Relaxed structures: MgBr2 on SnSe

In the stack, the two sheets are strained by up to about 3% to share a cell.

The stack (Br24Mg12Se16Sn16), relaxed in r2SCAN+rVV10:
68
Lattice="10.0065 0 0 -2.8717 15.0785 0 0 0 23.5448" pbc="T T F"
Sn 3.124 0.871 7.004
Sn 9.022 2.755 7.01
Sn 4.906 4.638 7.014
Sn 0.796 6.52 7.013
Sn 6.691 8.409 7.011
Sn 2.583 10.293 7.013
Sn -1.531 12.177 7.013
Sn 4.365 14.061 7.008
Se 9.834 0.071 7.246
Se 5.719 1.957 7.24
Se 1.607 3.842 7.219
Se 7.501 5.726 7.212
Se 3.392 7.609 7.231
Se -0.722 9.494 7.246
Se 5.174 11.379 7.242
Se 1.064 13.265 7.241
Se 2.781 1.01 9.669
Se 8.669 2.899 9.681
Se 4.556 4.783 9.692
Se 0.445 6.662 9.689
Se 6.339 8.55 9.686
Se 2.227 10.44 9.688
Se -1.878 12.323 9.686
Se 4.023 14.202 9.674
Sn 6.073 1.807 9.906
Sn 1.955 3.695 9.887
Sn 7.841 5.585 9.883
Sn 3.736 7.473 9.903
Sn -0.368 9.353 9.916
Sn 5.53 11.241 9.912
Sn 1.415 13.128 9.911
Sn -2.692 15.009 9.916
Br 2.455 0.59 13.518
Br 8.885 1.847 13.52
Br 5.308 3.11 13.524
Br 1.74 4.37 13.541
Br 8.179 5.615 13.546
Br 4.604 6.865 13.525
Br 1.025 8.13 13.513
Br 7.448 9.388 13.518
Br 3.87 10.637 13.519
Br 0.3 11.893 13.517
Br 6.729 13.154 13.518
Br 3.154 14.412 13.516
Mg 0.314 0.181 15.034
Mg 6.734 1.417 15.036
Mg 3.168 2.686 15.042
Mg 6.015 5.185 15.042
Mg 2.448 6.46 15.042
Mg -1.12 7.725 15.038
Mg 5.299 8.957 15.037
Mg 1.732 10.227 15.039
Mg -1.84 11.488 15.033
Mg 4.58 12.726 15.036
Mg 1.014 13.997 15.04
Mg -0.403 3.94 15.05
Br 7.45 3.516 16.548
Br 6.733 7.288 16.545
Br 3.159 8.547 16.549
Br 6.015 11.058 16.545
Br 2.441 12.318 16.549
Br -1.131 13.574 16.547
Br 5.297 14.826 16.544
Br 4.594 1.01 16.55
Br 1.024 2.265 16.552
Br 3.876 4.78 16.553
Br 0.305 6.038 16.552
Br -0.412 9.805 16.55
